Relaxed structures: I4/mcm BaTe2(112) on P-3m1 HfSe2(0001)

2 cells of BaTe2(112) on 11 of HfSe2(0001), with [1-10] along [5-4-10]; the film is strained by +1.5% and −4.2% in the plane and +1.2% along its normal. The learned potential PET-MAD placed the film on the substrate, for up to three pairs of terminations. DFT then relaxed up to 6 Å on each side of the interface, with the rest of the substrate held and the rest of the film rigid, and the same atoms of each slab alone.

The interface (28 Ba, 44 Hf, 88 Se and 56 Te atoms), relaxed in r2SCAN+rVV10:
216
Lattice="-1.8774 9.7552 0 -13.1417 -3.2517 0 0 0 60.48" pbc="T T F"
Se -11.267 -2.169 7.001
Se -13.144 1.083 7.001
Se -9.389 1.083 7.001
Se -5.635 1.083 7.001
Se -1.88 1.083 7.001
Se -11.267 4.334 7.001
Se -7.512 4.334 7.001
Se -3.757 4.334 7.001
Se -9.389 7.586 7.001
Se -5.635 7.586 7.001
Se -1.88 7.586 7.001
Hf -11.268 -0.006 8.555
Hf -7.514 -0.006 8.555
Hf -3.759 -0.006 8.555
Hf -13.146 3.245 8.555
Hf -9.391 3.245 8.555
Hf -5.636 3.245 8.555
Hf -1.881 3.245 8.555
Hf -11.268 6.497 8.555
Hf -7.514 6.497 8.555
Hf -3.759 6.497 8.555
Hf -1.882 9.749 8.555
Se -13.143 -1.082 10.106
Se -9.389 -1.082 10.106
Se -5.634 -1.082 10.106
Se -11.266 2.17 10.106
Se -7.511 2.17 10.106
Se -3.756 2.17 10.106
Se -13.143 5.422 10.106
Se -9.389 5.422 10.106
Se -5.634 5.422 10.106
Se -1.879 5.422 10.106
Se -3.756 8.673 10.106
Se -11.264 -2.168 13.213
Se -13.142 1.084 13.213
Se -9.387 1.084 13.213
Se -5.632 1.084 13.213
Se -1.877 1.084 13.213
Se -11.264 4.336 13.213
Se -7.509 4.336 13.213
Se -3.755 4.336 13.213
Se -9.387 7.587 13.213
Se -5.632 7.587 13.213
Se -1.877 7.587 13.213
Hf -11.264 0 14.768
Hf -7.509 0 14.768
Hf -3.755 0 14.768
Hf 0 0 14.768
Hf -13.142 3.252 14.768
Hf -9.387 3.252 14.768
Hf -5.632 3.252 14.768
Hf -1.877 3.252 14.768
Hf -11.264 6.503 14.768
Hf -7.509 6.504 14.768
Hf -3.755 6.504 14.768
Se -13.142 -1.084 16.323
Se -9.387 -1.084 16.323
Se -5.632 -1.084 16.323
Se -11.264 2.168 16.323
Se -7.509 2.168 16.323
Se -3.755 2.168 16.323
Se -13.142 5.42 16.323
Se -9.387 5.42 16.323
Se -5.632 5.42 16.323
Se -1.877 5.42 16.323
Se -3.755 8.671 16.323
Se -11.264 -2.168 19.403
Se -13.142 1.084 19.403
Se -9.387 1.084 19.403
Se -5.632 1.084 19.403
Se -1.877 1.084 19.403
Se -11.264 4.336 19.403
Se -7.509 4.336 19.403
Se -3.755 4.336 19.403
Se -9.387 7.587 19.403
Se -5.632 7.587 19.403
Se -1.877 7.587 19.403
Hf -11.264 0 20.958
Hf -7.509 0 20.958
Hf -3.755 0 20.958
Hf 0 0 20.958
Hf -13.142 3.252 20.958
Hf -9.387 3.252 20.958
Hf -5.632 3.252 20.958
Hf -1.877 3.252 20.958
Hf -11.264 6.503 20.958
Hf -7.509 6.504 20.958
Hf -3.755 6.504 20.958
Se -13.142 -1.084 22.513
Se -9.387 -1.084 22.513
Se -5.632 -1.084 22.513
Se -11.264 2.168 22.513
Se -7.509 2.168 22.513
Se -3.755 2.168 22.513
Se -13.142 5.42 22.513
Se -9.387 5.42 22.513
Se -5.632 5.42 22.513
Se -1.877 5.42 22.513
Se -3.755 8.671 22.513
Se -11.281 -2.166 25.573
Se -13.149 1.082 25.601
Se -9.398 1.083 25.593
Se -5.603 1.084 25.617
Se -1.892 1.103 25.638
Se -11.277 4.319 25.554
Se -3.751 4.324 25.62
Se -7.481 4.355 25.589
Se -9.364 7.627 25.585
Se -5.62 7.598 25.614
Se -1.885 7.618 25.598
Hf -11.274 -0.019 27.129
Hf -13.158 3.255 27.119
Hf -9.376 3.277 27.119
Hf -11.246 6.5 27.08
Hf -7.519 6.509 27.13
Hf -7.518 0.042 27.153
Hf -3.748 -0.013 27.183
Hf -0.007 0.018 27.16
Hf -5.64 3.244 27.157
Hf -1.872 3.272 27.193
Hf -3.731 6.503 27.156
Se -13.126 -1.082 28.737
Se -9.396 -1.091 28.714
Se -5.651 -1.083 28.733
Se -11.266 2.178 28.714
Se -7.526 2.187 28.692
Se -13.111 5.436 28.688
Se -9.408 5.425 28.67
Se -5.633 5.436 28.739
Se -1.873 5.443 28.711
Se -3.767 2.176 28.801
Se -3.743 8.67 28.766
Te -14.276 4.304 31.587
Te -7.596 5.878 31.624
Ba -10.731 -2.389 31.854
Ba -4.126 -0.796 31.897
Ba -4.739 4.032 31.935
Ba -11.364 2.503 32.126
Te -1.2 3.934 32.114
Te -7.613 -0.466 32.245
Te -1.057 1.142 32.211
Te -7.802 2.321 32.188
Te -9.844 5.543 33.177
Te -3.317 7.081 33.196
Te -10.395 0.016 34.461
Te -3.826 1.642 34.452
Ba -7.636 -1.715 35.527
Ba -1.069 -0.117 35.512
Ba -8.629 3.091 35.502
Te -12.164 3.34 35.522
Ba -2.057 4.687 35.47
Te -5.581 4.942 35.482
Te -12.585 6.108 35.455
Te -6.029 7.706 35.488
Te -12.345 -0.378 36.441
Te -5.774 1.248 36.441
Te -8.467 5.671 37.926
Te -1.896 7.297 37.926
Ba -11.335 -2.712 38.884
Ba -4.764 -1.086 38.884
Te -8.274 -0.81 38.876
Te -1.703 0.816 38.876
Te -8.736 1.939 38.891
Ba -12.245 2.209 38.882
Te -2.165 3.565 38.891
Ba -5.674 3.835 38.882
Te -10.426 5.207 39.842
Te -3.855 6.833 39.842
Te -11.241 -0.125 41.328
Te -4.67 1.5 41.328
Ba -8.449 -1.962 42.283
Ba -1.878 -0.336 42.283
Ba -9.416 2.872 42.285
Te -12.926 3.149 42.277
Ba -2.845 4.498 42.285
Te -6.355 4.775 42.277
Te -13.388 5.897 42.292
Te -6.817 7.523 42.292
Te -13.2 -0.589 43.243
Te -6.629 1.036 43.243
Te -9.322 5.459 44.729
Te -2.751 7.085 44.729
Ba -12.191 -2.924 45.686
Ba -5.62 -1.298 45.686
Te -9.13 -1.022 45.678
Te -2.559 0.604 45.678
Te -9.591 1.727 45.693
Ba -13.101 1.997 45.684
Te -3.021 3.353 45.693
Ba -6.53 3.623 45.684
Te -11.281 4.995 46.645
Te -4.71 6.621 46.645
Te -12.097 -0.337 48.13
Te -5.526 1.289 48.13
Ba -9.299 -2.183 49.099
Ba -2.729 -0.557 49.099
Ba -10.264 2.647 49.08
Te -13.775 2.933 49.064
Ba -3.693 4.273 49.08
Te -7.204 4.559 49.064
Te -14.235 5.67 49.071
Te -7.664 7.296 49.071
Te -7.498 0.831 50.056
Te -0.927 2.457 50.056
Te -10.157 5.171 51.592
Te -3.586 6.797 51.592
Ba -12.946 -3.201 52.364
Ba -6.375 -1.575 52.364
Ba -13.778 1.793 52.372
Ba -7.208 3.419 52.372
Te -9.919 -1.307 52.532
Te -3.348 0.319 52.532
Te -10.283 1.46 52.51
Te -3.712 3.086 52.51
Te -12.14 4.704 53.477
Te -5.569 6.329 53.477

The strained slab of I4/mcm BaTe2(112) alone (28 Ba and 56 Te atoms), relaxed in r2SCAN+rVV10:
84
Lattice="-1.8774 9.7552 0 -13.1417 -3.2517 0 0 0 35.84" pbc="T T F"
Te -14.125 4.273 6.781
Te -7.553 5.899 6.78
Te -7.744 2.315 7.549
Te -1.173 3.94 7.55
Ba -10.8 -2.478 7.804
Ba -4.229 -0.852 7.804
Te -7.742 -0.488 7.816
Te -1.171 1.137 7.816
Ba -11.313 2.506 7.809
Ba -4.742 4.132 7.809
Te -9.634 5.598 8.613
Te -3.062 7.223 8.613
Te -10.338 0.026 10.131
Te -3.767 1.652 10.131
Ba -8.531 3.108 11.027
Ba -1.96 4.734 11.027
Ba -7.575 -1.718 11.146
Ba -1.004 -0.092 11.145
Te -12.059 3.333 11.121
Te -5.488 4.959 11.121
Te -12.491 6.096 11.099
Te -5.92 7.722 11.099
Te -12.343 -0.368 12.067
Te -5.772 1.258 12.067
Te -8.465 5.68 13.552
Te -1.894 7.306 13.552
Ba -11.334 -2.703 14.509
Ba -4.763 -1.077 14.509
Te -8.273 -0.801 14.502
Te -1.702 0.825 14.502
Te -8.735 1.948 14.516
Ba -12.244 2.218 14.508
Te -2.164 3.574 14.516
Ba -5.673 3.844 14.508
Te -10.424 5.216 15.468
Te -3.853 6.842 15.468
Te -11.24 -0.116 16.953
Te -4.669 1.51 16.953
Ba -8.447 -1.952 17.909
Ba -1.876 -0.326 17.909
Ba -9.415 2.882 17.91
Te -12.925 3.158 17.903
Ba -2.844 4.508 17.91
Te -6.354 4.784 17.903
Te -13.386 5.907 17.917
Te -6.816 7.533 17.917
Te -13.198 -0.58 18.869
Te -6.628 1.046 18.869
Te -9.321 5.469 20.354
Te -2.75 7.095 20.354
Ba -12.189 -2.914 21.311
Ba -5.618 -1.288 21.311
Te -9.128 -1.012 21.304
Te -2.557 0.614 21.304
Te -9.59 1.737 21.318
Ba -13.099 2.007 21.31
Te -3.019 3.362 21.318
Ba -6.528 3.633 21.31
Te -11.28 5.005 22.27
Te -4.709 6.631 22.27
Te -12.095 -0.328 23.755
Te -5.524 1.298 23.755
Ba -9.298 -2.174 24.724
Ba -2.727 -0.548 24.724
Ba -10.262 2.657 24.705
Te -13.774 2.942 24.69
Ba -3.692 4.282 24.705
Te -7.203 4.568 24.69
Te -14.233 5.68 24.697
Te -7.663 7.305 24.697
Te -7.497 0.84 25.681
Te -0.926 2.466 25.681
Te -10.155 5.181 27.218
Te -3.584 6.807 27.218
Ba -12.945 -3.192 27.99
Ba -6.374 -1.566 27.99
Ba -13.777 1.803 27.997
Ba -7.206 3.429 27.997
Te -10.281 1.47 28.136
Te -3.71 3.095 28.136
Te -9.917 -1.298 28.157
Te -3.346 0.328 28.157
Te -12.139 4.713 29.103
Te -5.568 6.339 29.103
